Relaxed structures from a DFT study of these cases:
- an O vacancy near the interface of amorphous HfO2 on amorphous InGaZn4O7
- an O vacancy with added 2 H near the interface of amorphous HfO2 on amorphous InGaZn4O7

They can include metastable forms and reference structures, such as a clean host or a free molecule. Learned potentials proposed many of the starting structures, and made any amorphous part.

A periodic cell (Ga11H2Hf40In11O156Zn44, charge +2), relaxed in HSE06:
264
Lattice="11 0 0 0 11 0 0 0 26.5684" pbc="T T T"
O 4.384 8.643 0.128
O 0.02 7.176 0.533
O 2.974 6.522 0.573
O 9.712 9.513 0.831
In 1.405 2.592 0.86
O 6.773 8.936 0.891
Zn 7.353 7.072 1.05
O 1.9 10.05 1.085
Zn 0.044 10.878 1.088
O 6.152 5.539 1.245
Zn 5.916 1.809 1.344
O 1.302 4.553 1.439
Zn 2.87 8.381 1.399
In 7.946 10.497 1.541
O 5.212 10.976 1.516
Zn 4.405 6.034 1.92
Zn 3.353 0.127 2.08
O 10.832 1.61 2.055
O 7.815 1.431 2.215
Zn 10.156 7.889 2.155
O 2.575 1.866 2.451
O 5.343 3.222 2.501
Zn 5.526 9.124 2.47
O 8.842 4.133 2.681
Zn 6.853 4.377 2.668
Ga 9.252 2.378 2.777
O 8.417 7.238 2.757
O 4.175 7.828 2.86
Zn 1.47 5.221 3.194
O 3.46 5.432 3.577
O 7.012 9.953 3.561
Zn 0.959 1.862 3.739
In 3.713 3.214 3.696
O 0.081 6.532 3.667
O 10.22 9.209 3.912
O 3.907 10.612 3.97
In 8.997 5.7 4.121
Zn 5.721 0.184 4.411
O 1.7 3.552 4.403
Zn 8.163 8.639 4.362
O 9.9 1.911 4.512
O 7.029 4.894 4.596
Ga 3.569 7.061 4.597
O 2.144 8.403 4.589
Zn 10.045 10.978 4.717
Ga 0.358 7.985 4.775
O 4.986 2.076 5.023
O 1.235 0.345 5.123
Ga 2.7 10.075 5.183
Zn 6.319 3.382 5.49
O 8.232 7.208 5.662
O 4.99 7.423 5.739
Zn 0.984 4.697 5.859
O 9.985 4.983 5.875
Zn 9.512 3.077 6.111
O 2.321 6.112 6.145
Zn 6.472 6.161 6.063
O 8.834 10.523 6.146
O 5.943 10.837 6.427
O 0.039 7.989 6.588
Ga 1.147 1.381 6.674
Zn 4.635 1.346 6.778
O 7.713 2.464 6.776
O 0.416 3.026 6.934
O 5.329 4.528 6.882
Zn 5.255 8.98 6.876
O 3.241 9.582 6.924
Ga 7.593 0.554 7.01
In 9.401 6.589 7.335
Zn 10.103 9.636 7.317
Zn 3.667 5.347 7.354
O 2.813 1.197 7.456
Zn 1.915 7.713 7.497
O 0.109 0.326 7.769
O 7.553 5.612 8.017
In 6.569 3.708 8.426
O 5.22 2.078 8.497
Ga 2.597 10.553 8.536
O 3.391 6.88 8.645
Zn 0.6 3.983 8.696
O 6.093 8.375 8.691
O 9.256 8.465 8.68
O 7.585 0.3 8.823
O 10.639 5.66 8.779
O 2.564 4.194 8.899
O 1.481 9.117 8.904
Zn 3.287 2.413 9.203
Ga 0.197 1.043 9.48
Zn 4.258 8.378 9.55
Zn 5.654 0.639 9.719
In 6.725 6.536 9.706
O 4.099 10.32 9.752
O 1.98 0.846 9.901
O 10.695 2.729 9.887
In 7.631 9.424 9.866
O 5.348 4.992 10.121
In 10.803 8.992 10.132
In 3.29 5.606 10.325
O 7.349 3.098 10.414
O 10.062 10.975 10.38
Ga 10.272 6.001 10.536
Zn 8.222 1.316 10.585
O 8.432 6.112 10.879
O 4.089 2.135 10.993
O 0.476 7.277 11.038
O 6.803 10.966 11.198
O 3.658 7.559 11.327
O 6.484 7.915 11.347
Zn 5.579 3.368 11.366
O 9.021 8.952 11.422
In 3.252 0.095 11.639
Zn 8.338 4.324 11.63
Zn 10.717 2.807 11.816
O 10.46 4.776 11.914
Zn 1.928 8.053 12.131
O 1.529 9.974 12.148
O 2.672 4.918 12.207
Zn 9.589 10.6 12.312
O 9.241 1.538 12.413
Zn 2.966 2.918 12.472
Ga 5.044 8.039 12.475
Zn 8.068 7.768 12.599
O 4.594 9.74 13.047
O 1.111 2.761 13.116
Zn 6.413 10.644 13.091
O 5.01 3.768 13.234
Zn 0.937 5.255 13.207
H 9.605 5.9 13.154
O 3.539 1.177 13.408
O 8.12 3.944 13.474
Zn 3.915 5.411 13.689
O 9.3 6.608 13.755
O 5.298 6.846 13.844
O 1.481 7.158 13.791
O 6.667 1.423 13.873
Zn 0.974 10.47 13.919
Ga 8.384 2.18 13.964
O 10.005 9.758 14.005
O 7.256 8.991 14.09
Zn 10.736 7.95 14.249
Zn 6.518 4.489 14.324
Hf 4.791 2.09 14.732
H 0.027 4.756 14.666
Zn 3.902 10.005 14.967
Hf 0.832 2.601 15.089
O 2.018 9.45 15.234
O 9.729 2.27 15.288
O 0.978 0.708 15.384
O 3.006 2.966 15.391
O 3.054 5.638 15.398
O 7.153 5.806 15.606
Hf 8.562 9.7 15.635
Hf 6.168 7.607 15.659
O 4.862 0.453 15.94
O 5.789 3.446 15.88
Hf 9.272 5.758 15.88
Hf 2.207 7.446 15.857
O 4.236 8.28 16.022
O 0.197 7.06 16.057
O 7.872 0.562 16.237
O 8.65 7.697 16.152
O 10.349 9.569 16.561
O 8.474 4.076 16.666
O 6.721 9.313 16.684
O 1.023 3.581 16.869
Hf 2.967 4.342 16.973
Hf 1.161 10.472 17.08
Hf 8.836 2.116 17.322
O 5.418 6.557 17.277
Hf 6.469 4.705 17.436
Hf 6.11 0.055 17.48
O 2.171 8.691 17.613
O 9.841 5.932 17.836
Hf 10.389 7.898 17.849
O 10.45 0.887 17.903
O 2.131 0.987 17.905
O 2.691 6.211 17.881
O 4.633 4.038 18.155
Hf 4.113 7.819 18.285
O 4.81 9.834 18.531
Hf 0.864 2.332 18.578
O 7.427 3.194 18.643
O 7.782 0.601 18.723
O 9.982 3.126 18.795
O 8.721 8.707 18.756
O 7.378 5.902 18.889
O 0.166 9.617 18.876
O 5.232 1.449 19.067
O 2.267 3.833 19.063
Hf 8.985 4.816 19.385
O 0.531 7.169 19.478
Hf 9.45 10.579 19.612
O 5.595 7.616 19.756
Hf 4.157 3.153 19.966
Hf 1.794 5.668 20.031
O 3.021 7.537 20.244
Hf 7.632 7.734 20.164
O 2.452 10.413 20.224
Hf 4.409 10.9 20.249
Hf 7.187 1.968 20.424
O 0.878 1.98 20.546
Hf 1.217 8.848 20.486
O 10.896 4.727 20.631
O 9.089 1.256 20.768
O 8.982 6.443 20.792
O 5.818 3.459 20.942
O 3.511 4.908 21.019
O 6.27 0.268 21.115
O 3.495 1.557 21.126
O 8.411 3.771 21.113
O 8.535 9.498 21.118
O 10.953 10.434 21.15
Hf 10.258 2.746 21.499
Hf 4.743 7.479 21.613
O 4.633 9.514 21.788
Hf 1.728 0.588 21.871
O 10.851 7.983 22.112
O 6.74 8.101 22.1
O 1.447 6.048 22.156
Hf 10.232 5.92 22.33
O 5.765 5.913 22.519
O 1.872 9.476 22.472
O 7.276 2.178 22.677
Hf 6.766 4.129 22.74
Hf 9.82 9.831 22.816
Hf 6.421 10.126 22.766
O 10.984 1.298 22.852
O 1.973 3.29 23.098
O 10.415 3.961 23.14
Hf 3.154 4.794 23.061
O 3.546 7.202 23.237
O 8.346 5.602 23.286
Hf 1.502 7.766 23.448
O 8.221 10.865 23.494
O 4.735 3.573 23.586
O 8.802 8.346 23.84
O 2.338 0.788 23.867
Hf 7.133 7.098 24.042
O 5.63 0.46 24.159
Hf 0.617 2.468 24.46
O 10.982 6.7 24.507
O 5.9 8.804 24.468
Hf 7.68 1.55 24.606
O 0.015 9.565 24.551
Hf 4.065 1.977 24.751
O 7.348 3.715 24.787
O 2.52 5.694 24.816
O 9.524 2.082 24.907
Zn 9.263 4.144 24.851
O 5.64 6.139 25.179
O 2.29 8.489 25.169
Hf 3.971 7.209 25.383
Hf 1.952 10.473 25.43
Hf 9.885 8.106 25.614
O 2.482 2.833 25.663
O 0.058 4.062 25.741
O 3.753 0.19 25.891
O 8.242 6.978 25.867
O 0.723 0.962 26.092
Zn 6.012 4.43 26.109
Hf 5.562 10.178 26.053
O 7.29 0.323 26.231
O 5.377 2.555 26.153
Hf 1.134 5.685 26.334

A periodic cell (Ga11H2Hf40In11O156Zn44, charge +1, net moment 1 μB), relaxed in HSE06:
264
Lattice="11 0 0 0 11 0 0 0 26.5684" pbc="T T T"
O 4.377 8.588 0.112
O 2.936 6.451 0.632
O 10.938 7.104 0.551
In 1.513 2.498 0.836
O 6.754 8.945 0.923
O 9.706 9.487 0.89
Zn 7.331 7.084 1.112
Zn 0.154 10.78 1.052
O 6.159 5.529 1.317
Zn 5.901 1.763 1.424
O 1.294 4.453 1.448
Zn 2.85 8.351 1.427
O 1.854 9.95 1.485
O 5.158 10.951 1.522
In 7.969 10.485 1.575
O 10.888 1.574 2.006
Zn 4.413 6.019 1.963
Zn 3.317 0.039 2.169
Zn 10.172 7.912 2.188
O 7.83 1.408 2.278
O 2.645 1.852 2.46
Zn 5.521 9.132 2.52
O 5.422 3.194 2.599
Ga 9.316 2.339 2.742
O 8.905 4.099 2.661
Zn 6.926 4.345 2.689
O 8.433 7.217 2.779
O 4.208 7.793 2.865
Zn 1.484 5.15 3.194
O 3.463 5.394 3.594
O 7.043 9.933 3.582
Zn 0.995 1.824 3.708
In 3.753 3.191 3.73
O 0.124 6.486 3.659
O 10.252 9.147 3.933
O 3.984 10.564 4.026
In 9.062 5.667 4.101
Zn 5.779 0.198 4.423
O 1.74 3.504 4.417
Zn 8.205 8.625 4.392
O 9.962 1.858 4.484
O 7.114 4.852 4.611
Ga 3.601 7.021 4.597
O 2.183 8.342 4.587
Zn 10.127 10.925 4.722
Ga 0.404 7.93 4.779
O 1.277 0.29 5.095
O 5.027 2.061 5.052
Ga 2.731 10.014 5.178
Zn 6.386 3.346 5.49
O 8.289 7.166 5.659
O 5.044 7.373 5.685
O 10.059 4.926 5.839
Zn 1.058 4.651 5.886
Zn 6.528 6.136 6.037
Zn 9.575 3.028 6.084
O 8.915 10.432 6.144
O 2.384 6.07 6.202
O 6.003 10.829 6.416
O 0.098 7.922 6.59
Ga 1.21 1.315 6.655
Zn 4.693 1.314 6.793
O 7.779 2.405 6.756
Zn 5.322 8.942 6.802
O 0.473 2.954 6.915
O 5.402 4.506 6.889
O 3.258 9.476 6.904
Ga 7.677 0.494 6.965
In 9.485 6.531 7.282
O 2.877 1.111 7.414
Zn 3.739 5.314 7.404
Zn 10.175 9.545 7.362
Zn 2.021 7.666 7.541
O 0.189 0.225 7.741
O 7.686 5.502 7.991
In 6.619 3.662 8.429
O 6.301 8.333 8.393
O 5.265 2.034 8.536
Ga 2.669 10.445 8.5
Zn 0.671 3.875 8.693
O 10.724 5.574 8.689
O 3.543 6.875 8.718
O 7.696 0.251 8.779
O 9.392 8.385 8.772
O 2.63 4.15 8.875
O 1.517 9.042 8.945
Zn 3.333 2.362 9.204
Ga 0.273 0.911 9.454
Zn 5.782 0.513 9.608
In 6.774 6.506 9.551
Zn 4.592 8.317 9.611
O 4.217 10.252 9.63
O 2.073 0.786 9.836
O 10.701 2.586 9.789
In 7.728 9.362 9.844
O 5.419 4.939 10.053
In 10.907 8.937 10.287
O 7.384 3.127 10.437
In 3.378 5.547 10.353
Ga 10.266 5.925 10.395
O 10.123 10.907 10.42
Zn 8.277 1.361 10.479
O 8.453 6.126 10.847
O 6.29 8.06 10.886
O 6.935 0.025 11.147
O 4.035 2.152 11.066
O 0.515 7.099 11.095
Zn 5.558 3.362 11.356
In 3.387 0.044 11.53
O 3.795 7.348 11.509
O 9.023 8.892 11.525
Zn 8.453 4.293 11.621
Zn 10.751 2.63 11.734
O 10.473 4.568 11.668
O 1.605 9.949 11.973
O 2.51 4.727 12.076
Zn 2.134 8.122 12.053
Zn 9.466 10.646 12.296
O 9.096 1.62 12.375
Zn 2.718 2.695 12.453
Zn 8.316 7.386 12.496
Ga 5.241 8.036 12.491
O 4.78 9.812 12.627
Zn 0.797 5.633 12.718
O 0.972 1.894 12.994
Zn 6.436 10.874 13.018
O 5.125 3.958 13.221
O 6.538 7.027 13.368
O 3.773 0.974 13.455
O 8.229 4.201 13.563
O 1.536 7.241 13.66
Zn 1.085 10.843 13.711
Zn 3.419 4.904 13.84
O 6.639 1.675 13.93
Ga 8.351 2.373 13.941
Zn 6.463 5.112 13.859
O 9.588 6.665 13.853
O 10.188 9.974 13.971
H 0.46 4.648 14.259
Zn 10.822 8.085 14.295
O 7.144 9.562 14.339
O 2.839 3.106 14.468
Zn 4.076 10.283 14.58
Hf 4.791 2.249 14.717
O 4.512 8.147 14.656
O 2.218 9.714 14.924
Hf 0.902 2.587 15.028
H 10.866 4.441 15.072
O 9.696 2.086 15.21
Hf 9.035 5.462 15.386
Hf 2.596 7.697 15.402
O 3.005 5.725 15.52
Hf 6.412 7.869 15.513
Hf 8.77 10.078 15.488
O 1.052 0.79 15.586
O 7.095 5.91 15.588
O 4.821 0.674 16.014
O 4.962 3.768 16.103
O 0.659 7.803 16.112
O 8.502 8.185 16.105
O 8.073 3.837 16.239
O 7.731 0.511 16.468
O 10.329 9.891 16.723
O 1.637 3.323 16.79
Hf 1.385 10.238 16.921
O 5.323 6.621 17.027
O 5.93 9.133 17.018
O 9.748 5.974 17.144
Hf 8.78 2.178 17.213
Hf 3.255 4.594 17.202
O 2.941 8.763 17.158
Hf 6.505 4.72 17.412
Hf 10.26 7.914 17.583
Hf 5.896 0.087 17.657
O 1.94 0.715 18.091
O 10.187 3.501 18.134
Hf 4.454 7.934 18.222
O 10.149 1.008 18.28
O 7.23 2.856 18.321
O 2.936 6.239 18.38
Hf 0.854 2.289 18.544
O 4.823 4.293 18.53
O 7.619 5.814 18.74
O 0.582 9.215 18.664
O 8.834 8.649 18.929
O 4.712 9.937 18.928
O 7.466 0.264 18.994
O 5.105 1.515 19.215
O 2.279 3.811 19.171
Hf 9.498 5.111 19.223
O 0.159 6.67 19.211
Hf 9.309 10.622 19.58
O 5.613 7.46 19.855
Hf 4.163 3.249 20.119
Hf 1.774 5.664 20.112
Hf 7.166 2.006 20.309
Hf 7.651 7.718 20.299
O 8.584 3.648 20.424
O 0.579 2.024 20.536
Hf 1.137 8.88 20.511
Hf 4.368 0.008 20.553
O 2.406 10.396 20.634
O 2.702 7.548 20.686
O 8.937 1.143 20.828
O 10.878 4.665 20.785
O 8.925 6.406 20.951
O 10.831 10.374 21.04
O 5.872 3.425 21.119
O 3.332 1.703 21.178
O 3.476 4.92 21.228
O 8.317 9.529 21.273
O 6.151 0.535 21.437
Hf 9.947 2.751 21.604
Hf 4.685 7.394 21.707
Hf 1.569 0.818 21.885
O 4.715 9.457 21.87
O 10.938 7.944 22.052
O 6.702 7.987 22.172
O 1.363 5.884 22.338
Hf 10.16 5.894 22.495
O 5.723 5.886 22.638
O 7.828 2.537 22.692
Hf 6.588 10.039 22.717
O 1.645 3.11 22.909
Hf 9.9 9.861 22.873
O 10.804 1.13 22.983
Hf 6.505 4.07 22.989
O 1.522 9.683 22.976
O 10.254 3.937 23.239
Hf 2.845 4.563 23.157
O 3.557 7.329 23.378
O 8.238 5.482 23.453
Hf 1.516 7.656 23.471
O 4.573 3.468 23.626
O 8.278 10.88 23.557
O 2.432 0.911 23.766
O 8.838 8.261 23.784
Hf 7.095 7.085 24.11
O 5.712 0.596 24.234
Hf 0.451 2.457 24.536
O 10.929 6.712 24.485
O 6.059 8.9 24.497
Hf 7.722 1.489 24.658
O 2.412 5.678 24.82
O 10.754 9.686 24.773
Hf 4.059 1.85 24.86
Zn 9.085 4.143 24.928
O 7.139 3.56 24.977
Hf 1.827 10.409 24.991
O 9.496 2.09 25.158
O 5.584 6.108 25.248
O 2.118 8.399 25.276
O 2.356 2.917 25.527
Hf 3.888 7.136 25.462
O 10.941 4.11 25.747
Hf 9.836 8.098 25.659
O 3.646 0.01 25.783
O 8.177 7.002 25.912
O 0.82 0.878 26.037
Hf 5.539 10.16 26.08
O 7.26 0.363 26.314
Zn 5.875 4.387 26.276
O 5.067 2.592 26.392
Hf 1.069 5.632 26.4

A periodic cell (Ga11Hf40In11O157Zn44), relaxed in r2SCAN:
263
Lattice="11 0 0 0 11 0 0 0 26.5684" pbc="T T T"
O 4.395 8.603 0.168
O 10.987 7.096 0.526
O 2.999 6.464 0.599
In 1.488 2.49 0.817
O 9.75 9.463 0.806
O 6.803 8.897 0.858
Zn 7.372 7.039 1.048
Zn 0.2 10.753 0.983
O 6.202 5.489 1.242
Zn 5.953 1.747 1.339
O 1.338 4.466 1.44
Zn 2.865 8.324 1.446
O 1.867 9.922 1.518
In 8 10.462 1.497
O 5.192 10.942 1.475
Zn 4.456 5.977 1.917
O 10.882 1.54 1.97
Zn 3.355 0.015 2.138
Zn 10.202 7.894 2.147
O 7.841 1.399 2.196
O 2.641 1.809 2.443
Zn 5.555 9.082 2.431
O 5.372 3.185 2.456
O 8.888 4.081 2.639
Zn 6.903 4.303 2.649
Ga 9.318 2.322 2.713
O 8.452 7.208 2.73
O 4.263 7.748 2.876
Zn 1.513 5.144 3.193
O 7.058 9.915 3.525
O 3.501 5.362 3.571
O 0.132 6.465 3.641
Zn 1.003 1.78 3.676
In 3.764 3.153 3.697
O 10.252 9.132 3.893
O 3.996 10.552 4.005
In 9.04 5.66 4.082
Zn 5.804 0.131 4.408
O 1.733 3.47 4.397
Zn 8.193 8.609 4.355
O 9.955 1.844 4.459
O 7.068 4.844 4.577
Ga 3.631 6.99 4.601
O 2.205 8.325 4.572
Ga 0.417 7.923 4.747
Zn 10.109 10.909 4.672
O 5.078 2.004 4.994
O 1.266 0.257 5.067
Ga 2.748 10.002 5.167
Zn 6.392 3.321 5.473
O 8.27 7.168 5.629
Zn 1.019 4.641 5.84
O 10.018 4.918 5.838
O 5.042 7.348 5.763
Zn 9.55 3.011 6.067
O 2.363 6.038 6.136
Zn 6.521 6.092 6.081
O 8.879 10.441 6.097
O 5.995 10.767 6.433
Ga 1.187 1.32 6.608
O 0.091 7.936 6.562
Zn 4.686 1.292 6.749
O 7.766 2.394 6.744
O 0.443 2.958 6.884
O 5.343 4.43 6.855
Zn 5.299 8.917 6.882
O 3.281 9.489 6.908
Ga 7.66 0.484 6.989
In 9.437 6.546 7.303
Zn 10.153 9.574 7.298
O 2.86 1.126 7.364
Zn 3.69 5.253 7.369
Zn 1.936 7.629 7.5
O 0.147 0.256 7.71
O 7.559 5.576 7.946
In 6.577 3.656 8.436
O 5.23 1.999 8.494
Ga 2.639 10.494 8.48
Zn 0.66 3.91 8.643
O 3.409 6.807 8.638
O 10.764 5.63 8.671
O 6.131 8.328 8.7
O 9.315 8.414 8.668
O 7.66 0.243 8.808
O 2.612 4.122 8.857
O 1.526 9.058 8.895
Zn 3.325 2.35 9.211
Ga 0.24 0.987 9.421
Zn 4.277 8.309 9.53
Zn 5.736 0.534 9.637
In 6.743 6.478 9.692
O 4.16 10.259 9.676
O 2.038 0.81 9.811
O 10.716 2.67 9.793
In 7.7 9.353 9.903
O 5.348 4.934 10.094
In 10.86 8.948 10.162
O 7.364 3.083 10.396
In 3.259 5.554 10.358
Ga 10.356 5.939 10.427
O 10.126 10.946 10.377
Zn 8.223 1.298 10.583
O 8.522 6.085 10.745
O 4.082 2.092 11.04
O 0.574 7.189 11.013
O 6.81 10.903 11.172
O 3.705 7.529 11.314
Zn 5.614 3.325 11.386
O 6.594 7.813 11.398
O 9.105 8.933 11.451
In 3.374 0.057 11.575
Zn 8.443 4.348 11.633
Zn 10.778 2.724 11.741
O 10.498 4.642 11.732
Zn 1.993 8.136 12.107
O 1.576 10.046 12.127
O 2.556 4.863 12.186
O 9.195 1.574 12.345
Zn 9.709 10.646 12.324
Zn 2.882 2.904 12.474
Ga 5.116 7.942 12.487
Zn 8.248 7.62 12.595
O 4.628 9.668 12.989
O 1.088 2.342 13.063
Zn 6.462 10.558 13.08
O 4.903 3.726 13.187
Zn 0.326 5.693 13.184
O 7.951 3.93 13.393
O 3.441 1.014 13.487
Zn 3.697 5.36 13.695
O 1.436 7.311 13.741
Zn 1.497 0.068 13.831
O 6.595 1.368 13.803
O 5.256 6.705 13.842
O 9.495 6.741 13.756
Ga 8.285 2.185 13.897
O 7.164 8.943 14.126
O 9.825 9.937 14.055
Zn 6.38 4.65 14.194
Zn 10.698 8.233 14.259
Hf 4.766 2.122 14.717
O 10.822 4.646 14.758
Zn 3.986 10.039 14.925
Hf 0.627 2.791 15.014
O 2.046 9.619 15.152
O 9.597 2.18 15.256
O 3.018 3.089 15.289
O 0.952 0.874 15.51
O 3 5.743 15.454
O 7.189 5.809 15.534
Hf 6.213 7.607 15.637
Hf 8.519 9.729 15.641
Hf 9.357 5.762 15.718
Hf 2.186 7.597 15.706
O 5.842 3.446 15.79
O 4.827 0.504 15.971
O 0.228 7.185 16.035
O 4.253 8.308 15.972
O 8.629 7.739 16.205
O 7.768 0.578 16.27
O 10.313 9.616 16.571
O 8.51 4.104 16.69
O 6.664 9.303 16.736
O 1.072 3.502 16.901
Hf 2.94 4.37 16.957
Hf 1.139 10.507 17.013
O 5.403 6.528 17.228
Hf 8.8 2.118 17.286
Hf 6.498 4.697 17.347
Hf 6.071 0.056 17.495
O 2.165 8.682 17.532
O 9.911 5.926 17.771
Hf 10.357 7.904 17.799
O 10.405 0.867 17.93
O 2.121 0.875 18.068
O 4.636 3.99 18.066
O 2.749 6.153 18.075
Hf 4.092 7.798 18.22
Hf 0.856 2.297 18.56
O 7.377 3.157 18.584
O 4.749 9.832 18.567
O 7.752 0.564 18.76
O 9.959 3.099 18.802
O 8.701 8.733 18.787
O 7.379 5.905 18.853
O 0.164 9.6 18.88
O 5.228 1.444 19.071
O 2.264 3.794 19.094
Hf 9.03 4.845 19.281
O 0.508 7.157 19.457
Hf 9.431 10.584 19.605
O 5.549 7.57 19.723
Hf 4.161 3.162 19.901
Hf 1.819 5.67 20
Hf 7.598 7.708 20.125
O 2.955 7.59 20.3
Hf 4.388 10.896 20.268
Hf 7.171 1.969 20.382
O 2.445 10.331 20.404
Hf 1.137 8.809 20.471
O 0.818 2.005 20.55
O 10.878 4.721 20.621
O 9.013 6.475 20.727
O 9.064 1.25 20.782
O 5.809 3.462 20.921
O 3.448 1.593 21.047
O 8.375 3.798 21.048
O 3.545 4.96 21.001
O 6.227 0.304 21.152
O 8.461 9.533 21.171
O 10.943 10.423 21.17
Hf 10.196 2.77 21.487
Hf 4.706 7.452 21.586
Hf 1.697 0.66 21.814
O 4.65 9.488 21.789
O 1.437 6.052 22.147
O 6.718 8.03 22.065
O 10.901 8.021 22.116
Hf 10.221 5.92 22.285
O 5.678 5.873 22.566
O 7.314 2.201 22.681
Hf 6.805 4.142 22.67
Hf 6.489 10.075 22.719
Hf 9.805 9.863 22.844
O 10.95 1.3 22.876
O 1.808 9.67 22.904
O 1.869 3.42 23.038
Hf 3.18 4.807 23.041
O 10.327 3.975 23.14
O 8.305 5.642 23.174
O 3.527 7.249 23.244
Hf 1.49 7.686 23.494
O 8.227 10.899 23.516
O 4.702 3.511 23.553
O 2.426 1.023 23.716
O 8.746 8.345 23.828
Hf 7.091 7.061 24.032
O 5.653 0.441 24.131
Hf 0.635 2.512 24.426
O 5.875 8.774 24.45
O 10.942 6.681 24.476
Hf 7.657 1.569 24.624
O 10.871 9.583 24.631
Hf 4.123 1.94 24.737
O 7.358 3.777 24.756
O 2.479 5.727 24.788
Zn 9.263 4.13 24.891
Hf 1.907 10.442 24.932
O 9.513 2.086 24.962
O 5.597 6.111 25.202
O 2.21 8.441 25.258
Hf 3.955 7.212 25.402
O 2.538 2.869 25.634
Hf 9.844 8.062 25.613
O 3.67 0.05 25.744
O 0.07 4.058 25.728
O 8.214 6.895 25.838
O 0.84 0.866 25.968
Hf 5.53 10.152 26.021
O 5.489 2.493 26.123
Zn 6.041 4.412 26.11
O 7.279 0.28 26.216
Hf 1.157 5.645 26.373
